Relaxed structures from a DFT study of Ta on Sc's site in ScAl7N8 (Cm)

They can include metastable forms and reference structures, such as a clean host or a free molecule. Learned potentials proposed many of the starting structures, and made any amorphous part.

A periodic cell (Al28N32Sc3Ta, charge -1, atomic moments summing to 1.7 μB), relaxed in r2SCAN:
64
Lattice="-5.0116 6.3218 5.4805 5.0116 6.3218 -5.4805 -5.0257 6.3218 -5.484" pbc="T T T"
Al 0.059 11.082 -8.214
N -0.614 9.495 -7.406
Al -2.502 9.483 -7.316
Al -2.452 12.621 -7.284
N -0.543 12.622 -7.235
Al -0.025 6.315 -5.468
N 1.921 6.306 -5.461
N -2.86 6.388 -5.539
Al -4.976 9.444 -5.462
N -3.02 9.488 -5.453
Sc -0.003 9.495 -5.458
N 2.068 9.46 -5.466
Sc -5.028 12.643 -5.472
N -2.957 12.618 -5.457
N -2.943 15.732 -5.476
Al -4.923 15.849 -5.493
Ta -4.929 18.681 -5.316
N -5.598 7.936 -4.561
Al 2.556 7.878 -4.553
N -0.574 7.812 -4.493
Al -2.456 7.897 -4.533
N -5.588 10.944 -4.508
Al -2.447 11.067 -4.507
Al -2.447 14.166 -4.508
N -5.587 14.347 -4.511
N -0.565 11.149 -4.415
N -5.818 17.205 -4.422
Al -4.959 7.822 -2.794
N -3.037 4.686 -2.674
Al -0.012 4.742 -2.723
N 1.888 4.744 -2.689
N -3.058 7.899 -2.722
Al 0.032 7.863 -2.736
N 1.947 7.857 -2.732
Al -4.973 11.015 -2.745
N -3.065 11.041 -2.704
N -3.076 14.219 -2.709
Al -4.983 14.253 -2.74
Al 0.062 11.082 -2.609
N -5.619 9.426 -1.995
N -0.623 6.312 -1.927
Al -7.496 9.449 -1.869
Al -7.439 12.642 -1.862
N -5.527 12.63 -1.86
N -0.614 12.67 -1.852
Al -2.423 3.127 -1.802
N -0.516 3.145 -1.813
Al -2.501 6.306 -1.835
N -0.542 9.428 -1.826
Al -2.454 9.459 -1.81
Al -2.5 12.636 -1.807
N -3.008 6.311 0.031
Sc -5.12 9.444 -0.016
N -3.039 9.457 -0.009
Al -4.966 6.3 0.078
Al -2.445 4.705 0.945
Al -2.457 7.933 0.936
Al -7.559 11.092 0.929
N -5.582 7.774 1.039
Al -2.63 11.024 0.957
N -5.624 11.146 0.987
N -3.055 7.894 2.747
N -3.036 4.734 2.75
Al -4.965 7.868 2.795

A periodic cell (Al56N64Sc7Ta, charge +2), relaxed in r2SCAN:
128
Lattice="-10.0372 -6.3218 -0.0035 10.0372 -6.3218 0.0035 0.0141 -6.3218 10.9645" pbc="T T T"
N -2.938 -9.489 0.004
N 1.98 -9.489 0.016
N -8.096 -6.322 -0.003
Al -4.963 -6.322 0.027
N -3.022 -6.322 0.018
Sc -0.005 -6.322 0.007
N 2.069 -6.322 0.001
Al 5.024 -6.322 0.026
N 7.009 -6.322 0.02
Ta 10.027 -6.322 0.007
N -2.938 -3.155 0.004
N 1.98 -3.155 0.016
Al -2.529 -11.05 0.949
N -0.562 -11.046 0.944
N -0.562 -1.598 0.943
Al 2.557 -11.037 0.974
N -0.577 -8.016 0.988
Al -7.479 -7.93 0.97
Al -2.461 -7.917 0.951
Al 2.557 -7.882 0.951
Al 7.508 -7.916 0.952
N -5.623 -7.793 0.979
N 4.444 -7.817 0.987
N -5.624 -4.851 0.978
Al 2.558 -4.761 0.951
N 4.444 -4.827 0.986
Al -2.461 -4.727 0.951
N -0.578 -4.628 0.989
Al -4.99 -7.88 2.748
Al 0.039 -7.92 2.75
Al -4.991 -4.764 2.747
N -3.083 -4.756 2.75
Al -4.993 -11.08 2.752
N -3.073 -11.08 2.753
Al 0.04 -11.051 2.792
N 1.93 -11.051 2.755
Al -9.997 -7.915 2.788
N -8.107 -7.915 2.752
N -3.083 -7.888 2.75
N 1.944 -7.918 2.757
Al 5.044 -7.885 2.755
N 6.964 -7.886 2.756
Al 0.039 -4.724 2.75
N 1.944 -4.726 2.757
N -0.632 -9.492 3.523
N -5.649 -6.322 3.54
N 4.395 -6.322 3.546
N -0.632 -3.152 3.522
Al -2.52 -9.479 3.64
Al 7.518 -9.487 3.643
Al 2.512 -6.322 3.644
Al -2.446 -12.644 3.667
N -0.525 -12.644 3.658
Al 2.515 -12.644 3.651
Al -7.454 -9.49 3.664
N -5.539 -9.48 3.66
Al 2.584 -9.476 3.667
N 4.499 -9.485 3.663
Al -2.441 -6.322 3.655
N -0.519 -6.322 3.662
N -2.947 -12.644 5.483
Al 0.041 -12.644 5.521
N 1.99 -12.644 5.497
Sc 5.014 -12.644 5.481
N -7.983 -9.483 5.479
Al -4.977 -9.482 5.51
N -3.02 -9.482 5.497
Sc -0.018 -9.474 5.476
N 2.055 -9.483 5.482
Al 5.06 -9.484 5.514
N 7.018 -9.484 5.5
Sc 10.019 -9.492 5.48
N -2.949 -6.322 5.478
Al 0.043 -6.322 5.511
N 1.991 -6.322 5.501
Sc 5.016 -6.322 5.484
Al -2.461 -14.209 6.427
Al 2.557 -14.241 6.426
Al -2.461 -11.079 6.428
Al 7.568 -11.081 6.426
Al -7.478 -11.046 6.415
Al 2.557 -11.047 6.426
Al -2.469 -7.884 6.423
Al 2.56 -7.92 6.418
N -0.574 -14.137 6.469
N -0.574 -11.151 6.469
N -5.598 -10.969 6.473
N 4.441 -10.968 6.472
N -5.596 -7.998 6.469
N 4.44 -7.997 6.476
N -0.582 -7.795 6.492
N -0.582 -4.849 6.492
Al -4.977 -14.245 8.227
N -3.071 -14.236 8.242
Al 0.046 -14.198 8.225
N 1.95 -14.212 8.241
N -8.092 -11.079 8.241
N -3.071 -11.052 8.242
Al 0.046 -11.091 8.225
N 1.951 -11.077 8.241
N 6.975 -11.052 8.246
Al -9.983 -11.041 8.213
Al -4.978 -11.043 8.228
Al 5.054 -11.043 8.228
Al -4.984 -7.923 8.224
N -3.062 -7.915 8.243
Al 0.055 -7.926 8.216
N 1.945 -7.888 8.245
N -0.609 -12.644 9.037
N -5.632 -9.483 9.031
N 4.406 -9.483 9.034
Al -2.433 -15.799 9.136
N -0.511 -15.806 9.146
Al 2.529 -15.798 9.119
Al -7.435 -12.644 9.086
Al -2.493 -12.644 9.122
Al 2.592 -12.644 9.138
N 4.516 -12.644 9.144
Al 7.47 -12.644 9.127
Al -2.433 -9.489 9.136
N -0.512 -9.482 9.145
Al 2.529 -9.491 9.119
N -0.592 -6.323 9.123
N -5.545 -12.644 9.158
Sc -5.006 -15.794 10.959
Al 0.064 -15.771 10.963
Sc -5.006 -9.494 10.959
Al 0.064 -9.517 10.962

A periodic cell (Al56N64Sc7Ta, atomic moments summing to 1.3 μB), relaxed in r2SCAN:
128
Lattice="-10.0372 -6.3218 -0.0035 10.0372 -6.3218 0.0035 0.0141 -6.3218 10.9645" pbc="T T T"
Sc -5.037 -9.47 0
N -2.961 -9.476 0
Al 0.064 -9.455 0.025
N 2.002 -9.471 0.016
N -8.098 -6.321 0.011
Al -4.991 -6.321 0.031
N -3.04 -6.322 0.015
N 2.078 -6.322 0.001
Al 5.079 -6.322 0.029
N 7.064 -6.323 0.013
Sc -5.036 -3.173 0.001
N -2.961 -3.168 -0.001
Al 0.065 -3.189 0.025
N 2.002 -3.172 0.016
Al 2.509 -11.094 0.942
Al -7.528 -7.87 0.938
Al -2.465 -7.912 0.943
Al 2.571 -7.882 0.948
Al 2.571 -4.761 0.948
Al -2.465 -4.732 0.943
Al -2.46 -11.025 0.957
N -0.564 -10.91 1.017
N -0.582 -7.987 0.988
Al 7.577 -7.942 0.962
N -5.633 -7.797 0.987
N 4.458 -7.805 0.989
N -5.633 -4.846 0.986
N 4.458 -4.839 0.988
N -0.582 -4.657 0.989
N -0.564 -1.735 1.016
Al -4.979 -11.083 2.749
Al -4.996 -7.881 2.743
Al 0.037 -7.919 2.747
Al -4.996 -4.762 2.742
Al 0.037 -4.725 2.747
N -3.073 -11.076 2.76
Al 0.053 -11.034 2.771
N 1.947 -11.045 2.77
Al -9.985 -7.932 2.768
N -8.09 -7.921 2.766
N -3.083 -7.888 2.752
N 1.948 -7.915 2.756
Al 5.058 -7.883 2.753
N 6.964 -7.89 2.764
N -3.083 -4.756 2.751
N 1.948 -4.729 2.756
N -5.642 -6.322 3.55
N 4.398 -6.321 3.548
Al 2.514 -12.644 3.645
Al -2.509 -9.479 3.643
N -0.626 -9.475 3.551
Al 7.528 -9.487 3.647
Al 2.515 -6.322 3.645
N -0.626 -3.168 3.551
Al -2.429 -12.644 3.654
N -0.511 -12.644 3.66
Al -7.447 -9.486 3.658
N -5.532 -9.485 3.66
Al 2.59 -9.48 3.661
N 4.505 -9.481 3.664
Al -2.437 -6.322 3.653
N -0.516 -6.322 3.662
N -2.941 -12.644 5.479
Al 0.041 -12.643 5.515
N 1.994 -12.644 5.502
Sc 5.022 -12.644 5.484
N -7.961 -9.484 5.481
Al -4.977 -9.484 5.51
N -3.026 -9.485 5.498
Sc 0.004 -9.483 5.482
N 2.076 -9.481 5.484
Al 5.06 -9.481 5.514
N 7.012 -9.481 5.502
Sc 10.041 -9.482 5.485
N -2.943 -6.322 5.479
Al 0.041 -6.322 5.511
N 1.995 -6.322 5.5
Sc 5.024 -6.322 5.482
Al -2.46 -14.208 6.43
Al 2.563 -14.239 6.429
Al -7.472 -11.05 6.426
Al -2.46 -11.079 6.43
Al 7.58 -11.075 6.426
Al 2.563 -11.048 6.429
Al -2.458 -7.891 6.422
Al 2.565 -7.915 6.43
N -0.575 -14.13 6.474
N -0.575 -11.157 6.474
N -5.59 -10.972 6.472
N 4.445 -10.969 6.473
N -5.592 -7.997 6.469
N 4.448 -7.993 6.475
N -0.575 -7.811 6.467
N -0.575 -4.832 6.467
Al -4.988 -14.236 8.236
N -3.075 -14.236 8.242
Al 0.043 -14.203 8.232
N 1.953 -14.208 8.241
Al -9.979 -11.067 8.213
N -8.084 -11.074 8.235
Al -4.988 -11.051 8.236
N -3.075 -11.052 8.242
Al 0.043 -11.085 8.232
N 1.953 -11.08 8.241
Al 5.061 -11.04 8.231
N 6.966 -11.043 8.235
Al -4.976 -7.926 8.227
N -3.071 -7.924 8.232
Al 0.058 -7.899 8.216
N 1.953 -7.893 8.238
N -0.617 -12.644 9.03
N -5.633 -9.482 9.027
N 4.404 -9.483 9.03
N -0.622 -6.322 8.97
Al -2.429 -15.804 9.144
N -0.507 -15.805 9.149
Al 2.524 -15.804 9.124
Al -2.5 -12.644 9.126
Al 2.602 -12.644 9.144
N 4.524 -12.644 9.148
Al 7.524 -12.644 9.094
Al -2.429 -9.484 9.144
N -0.507 -9.483 9.149
Al 2.525 -9.484 9.124
Al -7.495 -12.644 9.168
N -5.559 -12.643 9.159
Sc 0.019 -12.644 10.963
Ta 9.792 -12.643 10.967

A periodic cell (Al56N64Sc7Ta, charge -2, atomic moments summing to 1.1 μB), relaxed in r2SCAN:
128
Lattice="-10.0372 -6.3218 -0.0035 10.0372 -6.3218 0.0035 0.0141 -6.3218 10.9645" pbc="T T T"
N -3.038 -9.48 -0.002
Al 0.008 -9.51 0.021
N 1.975 -9.475 0.014
N 2.04 -6.357 0
Al -5.031 -6.33 0.039
N -3.037 -6.304 0.023
Sc -0.038 -6.285 0.01
Al 4.991 -6.319 0.019
Sc 4.864 -3.167 0.01
Al 0.18 -3.004 0.003
Ta 0.036 -0.349 0.176
Al -2.488 -11.058 0.91
Al 2.533 -11.078 0.945
N -0.603 -10.998 0.929
Al -7.687 -7.885 0.883
Al -2.501 -7.927 0.931
Al 2.526 -7.904 0.946
Al -2.456 -4.677 0.932
N -0.604 -7.993 0.976
Al 7.308 -7.89 0.966
N -5.666 -7.797 0.992
N 4.418 -7.819 1.005
N 4.44 -4.88 1.035
N -5.61 -4.833 1.01
Al 2.575 -4.816 0.959
N -0.551 -4.556 0.964
N -0.957 -1.675 1.133
Al 0.034 -11.126 2.683
Al -9.959 -7.871 2.708
Al -5.019 -7.891 2.727
Al 0.012 -7.942 2.739
Al -4.983 -4.758 2.75
Al 0.026 -4.691 2.737
N -3.074 -11.094 2.754
N 1.947 -11.06 2.764
N -8.04 -7.953 2.832
N -3.091 -7.894 2.755
N 1.926 -7.929 2.758
Al 4.978 -7.894 2.788
N 6.85 -7.885 2.821
Al 5.061 -4.783 2.763
N -3.067 -4.744 2.756
N 1.932 -4.741 2.763
N -0.619 -9.517 3.529
Al 2.522 -12.663 3.641
Al -2.502 -9.497 3.626
Al 7.537 -9.463 3.638
N -5.625 -6.319 3.556
Al -2.44 -6.325 3.65
N 4.351 -6.323 3.568
N -0.615 -3.137 3.553
Al -2.44 -12.657 3.661
N -0.542 -12.651 3.709
Al -7.435 -9.505 3.668
N -5.516 -9.505 3.669
Al 2.553 -9.505 3.663
N 4.465 -9.502 3.68
N -0.522 -6.324 3.659
Al 2.476 -6.328 3.651
N 1.992 -12.652 5.504
N -2.958 -12.644 5.491
Al 0.036 -12.647 5.512
N -7.962 -9.502 5.488
Al -4.968 -9.494 5.508
N -3.009 -9.481 5.502
Sc -0.026 -9.481 5.486
N 2.052 -9.492 5.483
Al 5.053 -9.493 5.511
N 7.008 -9.489 5.503
Sc -5.006 -6.334 5.48
N -2.933 -6.329 5.484
Al 0.024 -6.331 5.536
N 1.976 -6.332 5.502
Sc 5.013 -6.327 5.482
Sc 0.004 -3.164 5.478
Al 2.554 -14.25 6.424
Al -2.46 -14.211 6.426
Al -7.488 -11.059 6.424
Al -2.459 -11.084 6.432
Al 2.55 -11.061 6.417
Al 7.582 -11.08 6.435
Al 2.545 -7.928 6.426
N -0.58 -14.135 6.474
N -0.58 -11.166 6.472
N -5.599 -10.976 6.465
N 4.438 -10.984 6.464
N -5.596 -8.008 6.464
N 4.435 -8.003 6.457
Al -2.439 -7.887 6.454
N -0.561 -7.81 6.529
N -0.581 -4.834 6.486
Al -4.972 -14.241 8.214
N -3.068 -14.237 8.23
Al 0.018 -14.211 8.237
N 1.928 -14.22 8.232
N -8.105 -11.078 8.213
Al 0.028 -11.085 8.231
N 1.939 -11.095 8.215
Al 5.061 -11.056 8.225
N 6.963 -11.059 8.236
Al -4.981 -11.049 8.222
N -3.08 -11.049 8.235
Al -4.991 -7.923 8.227
N 1.983 -7.903 8.229
Al -10.015 -11.094 8.264
N -3.083 -7.91 8.25
Al 0.071 -7.882 8.36
N -0.628 -12.649 9.032
N -5.665 -9.489 8.997
N 4.435 -9.486 8.979
N -0.536 -15.798 9.142
Al 2.49 -15.819 9.114
Al 2.556 -12.651 9.136
Al -7.443 -12.636 9.117
N -5.515 -12.644 9.123
Al -2.516 -12.642 9.13
N 4.466 -12.65 9.132
N -0.541 -9.531 9.131
Al 2.56 -9.513 9.089
N -0.619 -6.294 9.107
Al -2.465 -15.807 9.159
Al 7.54 -12.637 9.157
Al -2.437 -9.486 9.155
N -7.881 -12.542 10.889
N 2.216 -9.627 10.924
N -3.048 -9.486 10.946
Sc 4.944 -15.826 10.952
N 6.901 -12.623 10.959

A periodic cell (Al56N64Sc7Ta, charge -1, atomic moments summing to 1.7 μB), relaxed in r2SCAN:
128
Lattice="-10.0372 -6.3218 -0.0035 10.0372 -6.3218 0.0035 0.0141 -6.3218 10.9645" pbc="T T T"
N 2.014 -9.482 0.017
Al -4.991 -6.322 0.027
N -3.019 -6.322 0.017
Sc -0.022 -6.322 0
Al 5.018 -6.321 0.038
N 6.952 -6.322 0.019
N 2.013 -3.162 0.016
N -7.894 -6.322 0.086
Al -2.462 -11.073 0.945
Al -2.449 -7.935 0.934
Al 2.54 -7.889 0.941
Al 7.575 -7.893 0.948
Al 2.54 -4.754 0.941
Al -2.449 -4.709 0.934
N -0.584 -11.051 0.999
Al 2.57 -11.067 0.965
N -0.563 -8.041 0.962
Al -7.467 -7.9 0.962
N -5.576 -7.817 0.996
N 4.422 -7.808 0.995
N -5.576 -4.827 0.996
N 4.422 -4.834 0.995
N -0.563 -4.603 0.963
N -0.585 -1.593 0.998
Al 0.031 -11.068 2.742
Al -10.006 -7.898 2.738
Al -4.968 -7.884 2.748
Al 0.032 -7.936 2.73
Al 5.047 -7.883 2.748
Al -4.968 -4.759 2.748
Al 5.047 -4.76 2.748
Al 0.032 -4.708 2.73
N -3.084 -11.083 2.758
N 1.943 -11.047 2.766
N -8.094 -7.92 2.762
N -3.06 -7.891 2.753
N 1.94 -7.92 2.753
N 6.953 -7.882 2.761
N -3.061 -4.753 2.753
N 1.94 -4.724 2.754
N -0.621 -9.494 3.54
N -5.634 -6.322 3.544
N 4.385 -6.322 3.54
N -0.621 -3.15 3.54
Al 2.515 -12.644 3.64
Al -2.501 -9.489 3.636
Al 7.536 -9.477 3.639
Al 2.501 -6.322 3.633
Al -2.434 -12.644 3.662
N -0.522 -12.644 3.68
Al -7.455 -9.48 3.651
N -5.534 -9.481 3.657
Al 2.583 -9.485 3.654
N 4.504 -9.484 3.661
Al -2.424 -6.322 3.654
N -0.51 -6.322 3.652
N -2.946 -12.644 5.483
Al 0.036 -12.644 5.512
N 1.989 -12.644 5.496
N -7.966 -9.481 5.466
Al -4.968 -9.479 5.501
N -3.014 -9.478 5.495
Sc -0.001 -9.479 5.484
N 2.072 -9.485 5.469
Al 5.069 -9.486 5.505
N 7.023 -9.487 5.498
Sc 10.036 -9.486 5.488
Sc -5.008 -6.322 5.478
N -2.934 -6.322 5.482
Al 0.044 -6.322 5.522
N 1.999 -6.322 5.487
Sc 5.022 -6.322 5.47
Al -2.465 -14.21 6.43
Al 2.548 -14.241 6.422
Al -2.464 -11.077 6.43
Al 7.594 -11.08 6.44
Al -7.464 -11.045 6.402
Al 2.548 -11.047 6.421
Al -2.443 -7.885 6.437
Al 2.574 -7.921 6.405
N -0.581 -14.129 6.466
N -0.581 -11.158 6.465
N -5.58 -10.967 6.453
N 4.429 -10.969 6.456
N -5.608 -7.996 6.452
N 4.458 -7.998 6.456
N -0.559 -7.809 6.496
N -0.559 -4.834 6.496
N -3.09 -14.229 8.236
Al 0.031 -14.199 8.226
N 1.944 -14.208 8.236
N -8.05 -11.054 8.19
Al -5.002 -11.057 8.228
N -3.089 -11.058 8.236
Al 0.031 -11.088 8.225
N 1.944 -11.08 8.235
Al 5.028 -11.031 8.217
N 6.919 -11.029 8.225
Al -5.009 -7.934 8.213
N -3.118 -7.936 8.222
N 1.988 -7.912 8.193
Al 5.035 -7.908 8.231
Al -9.961 -11.069 8.286
Al 0.077 -7.896 8.289
N -0.814 -6.322 8.939
N -0.622 -12.643 9.025
N -5.639 -9.486 9.022
N 4.398 -9.479 9.026
Al -2.443 -15.799 9.131
N -0.541 -15.77 9.118
Al 2.521 -15.808 9.119
N -5.559 -12.643 9.15
Al -2.505 -12.644 9.122
Al 2.578 -12.644 9.137
N 4.5 -12.643 9.139
Al 7.386 -12.643 9.112
Al -2.443 -9.488 9.131
N -0.541 -9.517 9.117
Al 2.521 -9.48 9.119
Al -7.531 -12.644 9.167
Ta 0.083 -6.322 10.668
Al 0.071 -15.91 10.954
N -2.94 -15.823 10.962
Sc 5.022 -15.797 10.962
N 2.071 -12.644 10.96
N -2.941 -9.464 10.962
Sc 5.022 -9.49 10.963
Al 0.07 -9.378 10.954

A periodic cell (Al56N64Sc7Ta, charge +1, atomic moments summing to 0.7 μB), relaxed in r2SCAN:
128
Lattice="-10.0372 -6.3218 -0.0035 10.0372 -6.3218 0.0035 0.0141 -6.3218 10.9645" pbc="T T T"
N -2.95 -9.481 -0.001
Al 0.06 -9.458 0.01
N 1.997 -9.487 0.015
Ta 9.919 -6.383 0.006
N -8.085 -6.335 0.013
Al -4.974 -6.323 0.029
N -3.029 -6.322 0.017
N 2.08 -6.325 0.002
Al 5.056 -6.323 0.028
N 7.051 -6.325 0.018
N -2.948 -3.164 0.004
Al 0.059 -3.203 0.01
N 1.991 -3.168 0.019
N -0.564 -10.984 0.948
Al -2.46 -7.915 0.946
Al 2.568 -7.888 0.948
Al -2.461 -4.733 0.949
Al 2.531 -11.082 0.956
Al -2.487 -11.032 0.952
N -0.577 -8.003 0.984
Al -7.491 -7.902 0.953
Al 7.53 -7.936 0.96
N -5.62 -7.798 0.983
N 4.457 -7.811 0.987
N -5.625 -4.85 0.982
Al 2.568 -4.764 0.951
N 4.456 -4.836 0.986
N -0.577 -4.645 0.99
N -0.561 -1.677 0.996
Al -4.981 -11.083 2.748
Al -4.99 -7.882 2.747
Al 0.041 -7.922 2.744
Al -4.993 -4.764 2.744
N -3.068 -11.079 2.753
Al 0.043 -11.043 2.755
N 1.936 -11.05 2.759
Al -9.985 -7.925 2.795
N -8.095 -7.923 2.759
N -3.081 -7.888 2.75
N 1.949 -7.918 2.755
Al 5.053 -7.887 2.754
N 6.969 -7.891 2.761
N -3.082 -4.758 2.752
Al 0.042 -4.728 2.75
N 1.95 -4.731 2.758
N -0.626 -9.489 3.528
N -5.644 -6.323 3.545
N 4.403 -6.323 3.547
N -0.625 -3.164 3.541
Al 2.516 -12.644 3.646
Al -2.51 -9.479 3.639
Al 7.526 -9.491 3.647
Al 2.519 -6.325 3.645
Al -2.434 -12.643 3.661
N -0.515 -12.641 3.655
Al -7.444 -9.491 3.661
N -5.529 -9.486 3.66
Al 2.588 -9.481 3.661
N 4.504 -9.484 3.663
Al -2.434 -6.324 3.653
N -0.513 -6.325 3.662
N -2.938 -12.641 5.48
Al 0.046 -12.638 5.516
N 1.996 -12.642 5.498
Sc 5.022 -12.641 5.482
N -7.963 -9.485 5.481
Al -4.971 -9.482 5.51
N -3.017 -9.48 5.495
Sc -0.005 -9.475 5.475
N 2.067 -9.48 5.481
Al 5.061 -9.482 5.514
N 7.017 -9.48 5.5
Sc 10.04 -9.481 5.487
N -2.943 -6.319 5.477
Al 0.045 -6.319 5.511
N 1.996 -6.32 5.501
Sc 5.025 -6.321 5.484
Al -2.458 -14.206 6.428
Al 2.565 -14.238 6.427
Al -2.457 -11.075 6.428
Al 7.577 -11.075 6.424
Al -7.469 -11.049 6.425
Al 2.561 -11.046 6.426
Al -2.46 -7.884 6.421
Al 2.563 -7.916 6.425
N -0.572 -14.126 6.471
N -0.57 -11.149 6.471
N -5.589 -10.969 6.472
N 4.444 -10.967 6.473
N -5.588 -7.995 6.468
N 4.445 -7.994 6.475
N -0.575 -7.798 6.484
N -0.576 -4.835 6.477
Al -4.981 -14.237 8.231
N -3.07 -14.231 8.241
Al 0.05 -14.193 8.227
N 1.958 -14.208 8.24
N -8.084 -11.08 8.243
Al 0.049 -11.08 8.228
N 1.956 -11.074 8.241
Al -9.978 -11.043 8.21
Al -4.979 -11.046 8.232
N -3.068 -11.048 8.242
Al 5.058 -11.037 8.228
N 6.97 -11.042 8.238
Al -4.976 -7.922 8.225
N -3.063 -7.915 8.237
Al 0.052 -7.891 8.224
N 1.945 -7.886 8.241
N -0.61 -12.637 9.03
N -5.628 -9.48 9.026
N 4.405 -9.48 9.031
N -0.617 -6.288 9.049
Al -2.429 -15.795 9.137
N -0.507 -15.796 9.143
Al 2.53 -15.801 9.12
Al -7.462 -12.653 9.141
Al -2.493 -12.64 9.124
Al 2.599 -12.642 9.14
N 4.525 -12.641 9.148
Al 7.496 -12.638 9.105
Al -2.431 -9.483 9.141
Al 2.527 -9.483 9.122
N -5.547 -12.641 9.159
N -0.509 -9.472 9.15
Sc 0.018 -12.647 10.963
Sc -5.018 -9.497 10.961
Sc 5.025 -9.475 10.963

A periodic cell (Al28N32Sc3Ta, atomic moments summing to 1.2 μB), relaxed in r2SCAN:
64
Lattice="-5.0116 6.3218 5.4805 5.0116 6.3218 -5.4805 -5.0257 6.3218 -5.484" pbc="T T T"
Al 0.004 11.08 -8.252
N -0.65 9.506 -7.475
Al -2.531 9.497 -7.359
N -0.546 12.642 -7.285
Al -2.464 12.653 -7.316
Al -2.524 15.806 -7.334
N -3.026 9.498 -5.496
Sc -0.042 9.482 -5.534
N 2.036 9.475 -5.509
N -2.974 12.655 -5.494
Al -4.995 15.842 -5.476
N -3.047 15.812 -5.482
Al -2.494 7.904 -4.577
Al -2.486 11.083 -4.566
Al -2.475 14.215 -4.552
N -0.609 7.809 -4.523
Al 2.504 7.924 -4.54
N -5.606 10.908 -4.541
N -0.599 11.146 -4.527
N -5.609 14.336 -4.539
N -5.609 17.382 -4.539
N -5.66 7.958 -4.402
N -3.108 4.747 -2.758
Al 0.006 4.794 -2.768
N 1.919 4.776 -2.753
Al 0.005 7.885 -2.753
Al -5.01 11.023 -2.777
N -3.105 11.046 -2.758
Al 0.04 11.014 -2.797
Al -5.006 14.263 -2.778
Al -4.996 7.91 -2.687
N -3.092 7.922 -2.749
N 1.909 7.896 -2.731
N -3.099 14.247 -2.749
N -0.646 6.339 -1.955
N -0.672 12.561 -2.012
Al -2.465 3.181 -1.857
N -0.569 3.226 -1.882
Al -2.524 6.326 -1.866
N -5.655 9.486 -1.929
Al -2.454 9.492 -1.85
N -5.545 12.647 -1.869
Al -2.578 12.642 -1.887
Al -7.454 12.661 -1.881
N -0.537 9.478 -1.846
N -8.006 12.646 -0.053
Al 0.035 3.05 -0.046
Al -4.988 6.328 0.035
N -3.031 6.323 -0.004
Sc -0.026 6.3 -0.016
Sc -5.033 9.488 0.01
N -2.954 9.503 -0.024
Al -5 12.652 -0.012
N -3.041 12.659 -0.021
Al -2.459 4.711 0.907
Al -2.463 7.93 0.907
Al -7.515 11.085 0.915
Al -2.47 11.074 0.92
N -5.599 7.81 1.016
N -5.627 11.181 0.951
N -3.073 4.752 2.727
N -3.064 7.902 2.71
Al -4.976 7.92 2.797
Ta -5.051 6.495 5.297

A periodic cell (Al28N32Sc3Ta, atomic moments summing to 1.2 μB), relaxed in r2SCAN:
64
Lattice="-5.0116 6.3218 5.4805 5.0116 6.3218 -5.4805 -5.0257 6.3218 -5.484" pbc="T T T"
Al 0.008 11.027 -8.142
N -0.635 9.465 -7.372
Al -2.519 9.473 -7.299
Al -2.45 12.624 -7.285
N -0.529 12.626 -7.261
Al -2.497 15.776 -7.339
Al 0.012 6.307 -5.458
N 1.952 6.301 -5.461
N -2.91 6.365 -5.502
Al -4.988 9.439 -5.452
N 2.08 9.457 -5.474
Sc -5.037 12.649 -5.468
N -2.96 12.62 -5.464
N -2.965 15.747 -5.47
Al -4.936 15.873 -5.497
Ta -4.912 18.699 -5.49
N -3.036 9.48 -5.447
Sc 0.003 9.476 -5.433
Al 2.575 7.874 -4.551
N -0.586 7.787 -4.489
N -5.56 7.886 -4.536
Al -2.459 7.912 -4.523
N -5.59 10.941 -4.502
Al -2.456 11.067 -4.513
Al -2.458 14.17 -4.518
N -5.588 14.367 -4.505
N -0.57 11.147 -4.425
N -5.729 17.297 -4.389
N -3.098 4.713 -2.735
Al 0.008 4.742 -2.719
N 1.907 4.739 -2.688
Al 0.035 7.846 -2.734
Al -4.98 7.878 -2.743
N -3.083 7.892 -2.725
N 1.955 7.859 -2.735
Al -4.975 11.022 -2.742
N -3.069 11.039 -2.706
Al -4.99 14.249 -2.738
N -3.084 14.225 -2.715
Al 0.056 11.054 -2.624
N -5.632 9.45 -1.971
N -0.631 6.299 -1.926
Al -7.43 12.633 -1.866
N -0.633 12.674 -1.88
Al -2.441 3.143 -1.821
N -0.53 3.152 -1.814
Al -2.51 6.306 -1.84
N -0.547 9.411 -1.835
Al -2.45 9.456 -1.815
N -5.529 12.63 -1.838
Al -2.53 12.638 -1.822
N -3.01 6.31 0.025
Sc -5.073 9.448 -0.008
N -2.995 9.474 0.003
Al -4.966 6.3 0.074
Al -2.445 4.707 0.943
Al -2.451 7.928 0.941
Al -7.501 11.052 0.917
N -5.589 7.778 1.025
Al -2.573 11.033 0.973
N -5.611 11.141 0.989
N -3.04 4.735 2.75
Al -4.973 7.894 2.771
N -3.065 7.884 2.76
